Relaxed structures: amorphous Ge33Te37Se20S10

A learned potential made each cell by melting and quenching, and DFT then relaxed it at 0 K.

A cell of the glass, with its volume free (33 Ge, 10 S, 20 Se and 37 Te atoms), relaxed in r2SCAN+rVV10:
100
Lattice="14.7514 0 0 0 14.7514 0 0 0 14.7514" pbc="T T T"
Se 13.556 2.235 0.279
Te 11.335 8.135 0.286
S 9.954 1.108 0.953
Te 9.677 11.98 1.12
Te 5.7 1.186 1.249
Ge 5.188 8.013 1.263
Ge 13.95 0.178 1.451
Ge 0.522 6.929 1.723
Te 7.738 7.701 1.715
Ge 12.154 12.323 1.708
Se 13.26 5.628 1.805
S 4.66 10.12 1.774
Ge 2.701 13.201 2.05
Se 2.159 5.245 2.136
Te 1.535 0.807 2.323
Ge 2.583 9.533 2.541
S 13.187 10.498 2.46
Ge 4.063 6.442 2.84
Ge 4.894 14.086 2.933
Ge 9.996 2.086 2.952
Te 9.797 4.807 3.106
S 6.818 12.846 3.075
Se 12.511 14.139 3.203
Te 5.5 4.342 3.269
Se 1.56 11.607 3.341
Ge 7.467 5.941 3.665
Se 0.207 8.106 3.796
Ge 12.995 6.743 3.901
S 11.036 7.913 3.903
Ge 11.973 9.951 4.233
Te 8.108 0.854 4.286
Se 11.941 2.3 4.381
S 7.373 9.742 4.683
Te 3.572 7.949 4.992
Se 10.487 11.663 4.958
Ge 6.52 11.768 5.02
Te 4.806 0.834 5.143
S 4.332 11.637 5.214
Se 0.168 3.6 5.443
Ge 10.436 3.773 5.523
Ge 6.009 8.464 5.894
Ge 13.566 5.481 5.968
Te 8.144 2.81 6.252
Te 7.495 6.384 6.282
Te 2.414 14.651 6.298
Te 13.222 9.541 6.501
Se 7.648 12.816 6.851
Se 3.758 4.752 6.974
Te 14.322 13.228 7.016
Ge 11.16 10.991 7.172
Ge 3.645 12.384 7.261
Ge 1.469 4.279 7.382
Te 11.44 5.148 7.405
S 2.13 10.639 7.357
Te 0.391 6.641 7.663
Se 9.566 9.438 8
Te 4.952 2.788 8.067
Se 12.043 1.551 8.269
Te 5.611 9.452 8.278
Ge 7.75 10.92 8.312
Ge 0.703 11.593 8.743
S 11.106 12.537 8.811
Ge 12.747 14.129 8.806
Se 8.74 0.366 8.919
Ge 2.939 1.156 8.949
Se 1.102 2.758 9.127
Te 14.058 9.554 9.672
Ge 4.477 12.286 9.742
S 5.362 14.416 9.744
Ge 10.364 1.784 10.006
Te 8.929 4.157 10.026
Te 7.069 6.5 10.513
Ge 7.416 14.044 10.516
Se 7.759 11.648 10.609
Te 1.841 12.89 10.637
Te 13.195 4.113 11.026
Se 10.82 7.391 11.134
Te 13.818 14.265 11.232
Ge 6.135 3.976 11.287
Ge 10.884 5.044 11.522
Te 10.772 11.071 11.793
Te 11.146 0.291 12.195
Te 13.44 10.297 12.293
Te 3.439 1.657 12.423
Ge 12.513 7.77 12.778
Te 7.771 0.139 12.905
Te 14.47 6.07 12.9
Te 4.129 4.388 13.306
Ge 7.586 7.053 13.275
Te 4.87 7.518 13.482
Te 4.874 12.427 13.5
Ge 5.225 0.239 13.623
Se 7.641 9.659 13.632
Te 6.86 3.965 13.914
Te 10.145 4.46 13.999
Ge 9.9 10.094 14.065
Ge 11.334 2.125 14.203
Te 2.257 12.462 14.316
Se 0.889 8.171 14.554
Se 13.668 13.055 14.74

A cell of the glass, with its volume free (33 Ge, 10 S, 20 Se and 37 Te atoms), relaxed in r2SCAN+rVV10:
100
Lattice="14.6424 0 0 0 14.6424 0 0 0 14.6424" pbc="T T T"
Te 12.48 4.956 0.259
Ge 4.487 2.714 0.357
Se 9.514 1.627 0.46
Ge 13.384 12.132 0.475
Se 11.051 12.713 0.534
Te 13.309 9.488 0.557
Te 4.963 0.103 0.75
Se 6.257 8.24 0.832
Te 8.461 5.531 0.854
Se 0.821 6.749 0.94
S 7.394 11.962 0.881
S 3.25 10.469 1.084
Ge 10.342 3.729 1.197
Ge 10.586 7.501 1.166
Ge 1.8 0.283 1.29
Ge 1.795 4.604 1.493
Te 13.672 0.867 2.012
Ge 7.182 10.043 2.002
Te 4.324 4.595 2.152
S 9.269 9.395 2.565
Te 14.567 12.773 2.793
Ge 9.419 1.434 2.86
Ge 14.132 10.062 3.039
Ge 3.934 9.853 3.171
S 10.784 3.178 3.338
Se 0.235 4.29 3.282
Te 6.095 14.426 3.303
Se 11.204 6.816 3.447
Se 2.673 1.148 3.5
Te 7.26 5.97 3.494
Se 3.727 7.596 3.715
Te 9.902 13.64 3.735
Te 7.119 2.262 3.802
S 6.003 10.604 3.796
Ge 0.546 1.988 3.855
Ge 9.118 7.676 4.119
Se 0.054 7.881 4.119
S 12.321 10.407 4.466
Se 2.515 10.912 4.708
Te 11.809 14.31 5.532
Te 3.942 4.483 5.649
Ge 2.224 8.503 5.603
Ge 13.244 8.873 5.734
Ge 5.788 6.549 5.908
Ge 3.868 13.736 6.078
Te 8.122 8.735 6.31
Te 0.062 2.045 6.451
Se 11.956 7.141 6.714
S 9.514 2.509 6.999
Te 8.015 13.238 7.069
Ge 9.972 0.316 7.266
Te 1.128 14.252 7.275
Te 7.161 4.787 7.439
Se 0.017 9.91 7.354
S 4.631 12.067 7.407
Te 5.208 1.242 7.571
Te 0.703 5.866 7.586
Ge 10.338 8.607 7.635
Se 11.132 10.757 7.831
Ge 3.291 5.489 7.933
Te 4.494 7.804 7.966
Te 12.406 4.26 8.821
Ge 0.367 8.099 8.889
Ge 5.677 13.464 8.942
Ge 10.268 2.77 9.115
Te 7.26 10.327 9.226
Ge 9.4 12.045 9.194
Se 10.763 0.466 9.51
Ge 1.906 0.566 9.635
Ge 3.862 2.084 9.629
Ge 8.062 5.574 9.642
Te 13.336 12.475 9.697
Se 9.945 7.321 9.784
Se 3.906 4.427 10.022
S 13.153 7.994 10.144
Te 2.33 9.11 10.251
Se 0.051 1.554 10.747
Se 8.762 3.592 10.768
Te 3.02 13.231 10.786
Ge 13.005 5.85 10.855
Ge 8.197 8.626 10.904
Se 6.774 6.762 11.275
Te 11.744 11.079 11.509
Ge 13.75 14.188 11.575
Te 0.639 5.077 11.757
Te 4.832 1.015 11.873
Te 8.238 13.614 12.291
S 11.903 0.384 12.538
Se 5.306 10.723 12.528
Te 0.856 9.53 12.591
Te 11.189 6.122 12.728
Ge 10.77 13.111 12.859
Te 6.007 3.363 13.018
Te 3.954 6.953 13.2
Te 9.247 9.468 13.154
Ge 1.379 7.082 13.282
Ge 7.454 11.381 13.363
Te 0.57 13.064 13.431
Te 1.925 2.725 14.262
Ge 4.499 9.271 14.296

A cell of the glass, with its volume free (33 Ge, 10 S, 20 Se and 37 Te atoms), relaxed in r2SCAN+rVV10:
100
Lattice="14.6293 0 0 0 14.6293 0 0 0 14.6293" pbc="T T T"
S 8.158 9.368 0.355
Te 6.42 3.179 0.747
S 5.27 7.891 0.803
Te 10.321 2.059 0.947
Te 13.685 6.979 1.038
Te 2.336 4.788 1.111
Ge 3.146 7.289 1.147
Se 13.736 11.655 1.069
Ge 9.874 8.324 1.331
Ge 10.69 14.102 1.404
Te 6.612 0.595 1.649
Ge 12.296 4.454 1.556
S 8.969 12.67 1.736
Te 0.062 1.196 1.836
Se 8.304 6.303 1.791
Te 5.992 11.149 2.75
Ge 6.174 7.29 2.762
Se 2.512 8.313 3.221
Se 10.649 9.423 3.205
Ge 13.6 12.542 3.297
Te 13.345 2.973 3.474
Te 3.569 12.268 3.451
Se 5.101 5.35 3.615
Ge 9.23 5.32 3.791
Te 11.505 13.984 3.846
Se 11.529 5.568 3.9
Te 0.915 14.195 3.882
Te 3.994 1.856 3.978
S 8.618 3.169 3.967
Ge 12.544 8.076 4.222
Se 1.324 4.911 4.518
Te 6.623 9.133 4.517
Ge 3.191 6.447 4.607
Te 14.045 10.528 4.865
Te 7.274 13.532 4.94
Ge 4.7 14.141 4.944
S 8.328 6.044 5.715
Ge 8.646 3.808 6.127
Ge 2.958 1.911 6.365
Te 14.601 5.739 6.498
Te 2.939 9.762 6.522
Se 0.582 1.832 6.617
Te 11.417 7.867 6.745
Te 3.745 7.179 7.056
Ge 7.742 0.04 7.218
Se 10.664 3.467 7.22
Ge 12.793 11.464 7.174
Se 3.89 14.508 7.177
Te 10.353 14.323 7.353
Te 6.822 2.637 7.548
Se 9.236 10.516 7.492
Te 5.095 11.269 7.49
Se 3.357 3.75 7.842
Te 0.728 12.456 7.753
Ge 0.938 3.78 7.978
Se 13.064 9.217 8.159
Ge 9.275 2.434 9.047
Ge 2.787 10.919 9.036
Se 6.783 13.412 9.047
Te 6.953 6.361 9.132
Ge 9.266 8.806 9.258
Ge 8.657 11.86 9.349
Te 0.323 14.613 9.49
Te 10.624 13.457 9.936
Te 9.031 4.915 10.307
Te 0.232 3.357 10.423
Te 0.963 8.671 10.449
S 8.237 10.251 10.818
Te 13.29 5.885 10.879
Te 5.605 2.55 10.997
S 13.285 11.436 11.032
Te 3.923 13.127 11.089
Te 3.21 5.508 11.347
Ge 5.586 6.618 11.373
Se 11.039 2.458 11.501
Ge 14.553 13.17 11.626
Se 4.991 8.909 11.67
Te 11.81 8.316 11.893
Ge 2.819 7.979 12.095
Ge 7.543 3.765 12.316
Ge 14.155 9.794 12.456
S 8.519 0.138 12.625
Ge 4.684 0.596 12.555
Ge 12.12 4.315 12.562
Te 10.733 11.547 12.894
Te 2.057 12.248 12.885
Se 13.307 14.623 13.08
Ge 9.273 2.154 13.177
Se 6.862 5.86 13.251
Se 6.527 12.015 13.548
S 10.479 5.349 13.726
Ge 0.542 5.63 13.712
Ge 6.625 14.384 13.829
Se 13.871 3.456 13.936
Ge 4.145 3.697 13.883
Te 2.774 1.383 14.059
S 2.05 8.468 14.189
Ge 11.493 7.311 14.291
Ge 12.234 13.023 14.448
Ge 8.667 11.524 14.473

A cell of the glass, with its volume free (33 Ge, 10 S, 20 Se and 37 Te atoms), relaxed in r2SCAN+rVV10:
100
Lattice="14.6844 0 0 0 14.6844 0 0 0 14.6844" pbc="T T T"
Te 2.126 0.116 0.102
Ge 2.179 12.22 0.182
Te 8.356 4.931 0.529
Ge 4.213 4.26 0.846
Te 1.593 4.114 0.982
Te 1.556 8.681 1.009
Te 4.433 11.086 0.978
Se 10.511 11.127 1.202
Ge 11.03 5.211 1.351
Te 0.195 11.151 1.567
Ge 7.523 7.222 1.659
Te 9.852 0.385 2.328
Te 14.205 6.46 2.298
Ge 7.421 13.989 2.289
Se 5.601 0.87 2.484
Te 13.894 14.02 2.631
Se 5.326 7.036 2.728
Te 1.886 0.183 2.826
Te 12.29 8.385 2.888
Ge 5.366 4.593 3.033
Ge 12.28 1.91 3.31
S 8.871 7.762 3.287
Ge 2.244 8.901 3.549
Se 7.57 4.225 3.669
Te 4.063 10.806 3.66
Te 10.679 4.128 3.86
Se 7.359 12.361 3.974
S 14.322 3.145 4.248
Ge 13.101 5.05 4.197
Te 11.48 11.552 4.556
Te 2.587 6.551 4.669
Ge 5.534 1.411 4.812
Se 4.149 3.412 4.763
Ge 7.562 6.688 4.939
Ge 9.451 13.392 4.923
Se 0.625 9.843 5.102
Ge 13.396 8.393 5.217
Ge 13.513 13.495 5.335
Te 11.692 0.872 5.792
Se 7.744 1.506 5.794
Se 4.224 14.357 5.76
S 9.714 6.465 6.17
Se 7.776 9.625 6.213
Te 1.114 1.18 6.376
Ge 13.616 2.71 6.521
Te 13.505 6.153 6.517
Te 11.875 9.941 6.846
Se 4.307 10.864 7.07
Ge 3.098 7.055 7.188
Ge 9.58 8.402 7.193
Se 1.059 12.091 7.287
Se 9.465 12.897 7.337
Ge 7.983 14.676 7.679
Se 2.472 4.811 7.794
Ge 6.064 9.577 7.936
Ge 4.555 0.225 8.056
Te 1.264 8.627 8.29
Ge 0.981 14.182 8.331
Se 5.034 2.526 8.357
Te 5.378 7.117 8.443
S 6.276 13.628 8.619
Te 9.839 5.072 8.974
Ge 2.685 11.101 8.976
Te 8.97 1.555 9.545
Ge 9.949 7.61 9.544
Se 13.94 4.371 9.693
Se 2.98 14.211 9.684
Te 13.569 14.586 9.834
Ge 1.501 5.178 9.9
Te 7.103 10.711 10.062
Ge 6.512 2.233 10.181
Te 12.406 8.195 10.269
Te 13.02 11.923 10.283
Te 1.779 7.571 10.876
Se 6.592 4.46 11.039
Te 8.001 8.11 11.214
Ge 12.927 5.807 11.309
Te 10.67 4.432 11.627
Te 4.887 10.321 11.643
S 5.761 0.804 11.663
Te 2.374 3.436 11.658
Ge 7.961 0.05 12.141
Te 1.851 11.425 12.38
Ge 4.771 4.221 12.53
S 9.645 11.003 12.557
Te 13.756 11.477 12.889
Ge 9.19 6.342 13.012
S 13.796 5.744 13.342
S 8.464 1.974 13.393
Ge 1.478 5.621 13.377
S 11.116 14.185 13.426
Te 4.7 6.356 14.014
Se 11.016 7.724 13.984
S 4.986 2.665 14.129
Ge 9.757 12.578 14.15
Ge 9.606 9.57 14.303
Te 7.194 13.071 14.499
Ge 10.208 1.254 14.55
Te 12.066 3.029 14.665
Se 7.327 8.932 14.669

A cell of the glass, with its volume free (33 Ge, 10 S, 20 Se and 37 Te atoms), relaxed in r2SCAN+rVV10:
100
Lattice="14.6716 0 0 0 14.6716 0 0 0 14.6716" pbc="T T T"
Ge 6.46 13.55 0.159
Se 6.901 11.116 0.55
Ge 12.866 7.533 0.628
Te 13.584 2.056 0.833
Ge 2.915 13.735 0.943
Te 5.251 5.515 1.031
Ge 9.18 10.651 1.006
Se 8.512 14.627 1.099
Ge 2.395 2.876 1.316
Ge 0.559 7.733 1.416
Te 10.29 4.833 1.527
Se 0.66 13.238 1.596
Te 5.099 2.49 2.04
Ge 13.091 10.184 2.105
Ge 11.875 3.021 2.515
Se 11.762 8.24 2.628
S 0.553 9.729 2.599
Te 12.101 12.507 2.648
Te 4.942 14.265 2.57
Ge 14.499 0.577 2.826
Ge 3.631 6.643 2.838
Se 8.128 7.58 3.037
Te 4.442 9.158 3.025
Te 1.171 5.799 3.052
Ge 6.783 5.617 3.155
Se 10.782 1.118 3.535
Te 1.903 1.769 3.732
Ge 9.779 10.942 3.688
Se 7.505 11.986 3.85
Te 8.355 3.697 3.864
Ge 14.293 13.102 4.198
Se 12.821 3.915 4.532
Te 4.9 5.65 5.058
Ge 8.55 7.47 5.346
Ge 5.08 8.319 5.428
Ge 11.974 1.899 5.454
Te 1.529 9.179 5.579
S 7.251 0.599 5.663
S 10.56 8.34 5.686
Se 10.352 13.123 5.746
Ge 7.963 13.149 5.839
Te 8.486 5.064 6.391
S 7.051 8.844 6.354
Te 3.056 13.166 6.409
Te 14.499 7.226 6.482
Te 13.789 0.385 6.607
Se 3.593 9.004 7.139
Se 13.088 10.999 7.12
S 10.582 2.118 7.191
Te 0.883 3.401 7.318
Te 3.803 0.952 7.501
Ge 6.358 0.293 7.71
Ge 11.105 12.001 7.703
Ge 10.528 8.53 7.931
Se 6.933 12.647 7.936
Te 2.628 5.438 7.962
Ge 11.94 0.809 8.432
S 12.18 5.481 8.354
S 9.576 10.515 8.407
Ge 12.835 7.663 8.523
Ge 2.435 12.28 8.785
Te 4.831 3.956 8.923
Te 8.486 7.137 8.945
Se 7.687 1.729 9.128
Se 1.182 10.216 9.092
Ge 13.862 4.246 9.205
Se 11.034 13.589 9.508
Te 0.954 14.127 9.855
Ge 13.535 10.914 10.016
Se 4.217 11.654 10.224
Te 12.693 2.243 10.428
Te 3.834 7.612 10.837
Te 13.609 8.234 10.914
Ge 3.833 2.861 11.094
Ge 2.67 9.972 11.083
Se 4.665 0.578 11.273
Ge 6.985 1.193 11.344
Te 1.299 2.539 11.312
Te 0.436 5.216 11.301
Te 9.825 6.556 11.282
Te 7.109 10.091 11.273
Se 10.552 10.784 11.606
Te 0.157 12.569 12
S 7.971 13.989 12.11
Ge 9.176 8.911 12.249
Te 10.086 2.486 12.709
Te 5.377 8.707 12.843
Te 7.421 3.276 12.904
S 4.506 3.694 13.061
Ge 1.617 10.445 13.383
Se 11.568 13.725 13.444
Ge 9.473 0.161 13.636
Ge 10.753 11.51 13.849
Ge 4.925 1.511 14.016
Te 12.098 5.393 14.077
Te 13.035 9.982 14.126
Te 3.792 11.81 14.143
Te 2.217 7.661 14.151
S 2.535 0.965 14.425
Se 9.297 8.453 14.568

A cell of the glass, with its volume free (33 Ge, 10 S, 20 Se and 37 Te atoms), relaxed in r2SCAN+rVV10:
100
Lattice="14.7202 0 0 0 14.7202 0 0 0 14.7202" pbc="T T T"
Se 0.347 8.226 0.059
Ge 6.135 3.55 0.357
Se 3.89 4.694 0.51
Te 8.889 1.134 0.609
Ge 5.002 6.739 0.689
Te 3.326 1.172 0.894
Se 14.036 1.496 0.865
Te 11.784 6.147 0.905
Se 8.681 10.792 0.875
Se 5.685 13.321 1.416
Te 7.18 6.022 2.013
Te 3.744 8.607 1.993
S 0.996 5.934 2.44
Ge 7.653 12.347 2.351
Te 12.234 4.084 2.646
Te 11.707 13.292 2.726
Ge 9.246 14.216 2.651
Te 11.069 8.891 2.77
Te 5.681 2.025 2.874
Ge 0.018 1.198 3.092
Te 0.005 11.169 3.283
Te 1.943 14.213 3.316
Ge 2.711 6.858 3.589
Ge 5.866 4.455 3.674
Ge 14.496 4.701 3.841
Te 13.542 8.738 3.966
S 0.945 2.866 4.302
Te 12.572 0.602 4.378
Te 6.819 11.139 4.52
Te 4.01 11.278 4.55
Te 10.085 10.656 4.704
Te 8.85 0.722 4.898
Se 4.057 5.408 4.875
S 7.189 4.008 5.444
Se 7.183 7.775 5.372
Se 1.94 8.22 5.401
S 13.856 5.695 5.769
Te 0.02 11.815 5.997
Ge 1.711 13.805 5.969
Ge 5.94 14.628 6.052
Se 10.937 7.078 6.28
Ge 9.173 8.717 6.301
Ge 9.182 13.199 6.418
Ge 4.004 12.998 6.512
Te 11.036 3.344 6.611
Te 4.37 1.954 6.693
Ge 7.388 5.843 6.724
Ge 0.899 6.623 6.795
S 11.177 14.169 7.404
Ge 9.74 5.452 7.527
Te 0.591 0.775 7.645
S 2.238 5.01 7.581
Se 11.959 10.605 7.727
Ge 10.677 1.488 8.399
Te 7.331 13.878 8.395
Se 0.142 8.046 8.54
Se 8.648 9.178 8.543
Te 2.919 11.733 8.641
Ge 2.94 1.215 8.705
Te 5.649 6.124 8.721
Te 4.44 9.077 8.884
Ge 11.68 12.523 9.037
Se 6.783 2.914 9.112
Ge 11.082 8.812 9.193
Ge 8.474 1.323 9.493
Ge 1.699 4.705 9.735
Se 14.114 4.209 9.941
Ge 2.135 8.194 9.886
Se 12.384 1.183 10.022
Te 9.933 5.494 10.088
Te 13.982 12.452 10.178
Te 3.701 13.903 10.277
Se 3.168 2.97 10.376
Ge 7.423 4.897 10.361
S 10.037 12.524 10.523
S 2.491 6.328 11.069
Ge 10.474 10.373 11.145
Te 1.61 10.094 11.598
S 8.923 1.516 11.708
Te 0.412 0.965 11.927
Se 13.114 7.17 11.894
Ge 11.152 1.375 12.011
Te 8.372 9.185 12.133
Ge 14.038 3.302 12.178
Se 7.503 13.113 12.619
Ge 13.264 12.942 12.657
Ge 14.192 9.097 12.757
S 11.9 3.307 12.922
Te 7.276 5.106 12.883
Te 5.466 7.791 13.072
Te 5.031 1.468 13.373
Te 12.088 10.633 13.353
Se 11.485 14.306 13.547
Ge 7.287 10.985 13.664
Se 0.602 4.489 13.764
Te 4.771 10.402 13.892
Ge 13.853 6.327 14.023
Te 0.539 12.492 14.283
Ge 1.065 0.381 14.396
Ge 6.818 14.508 14.406
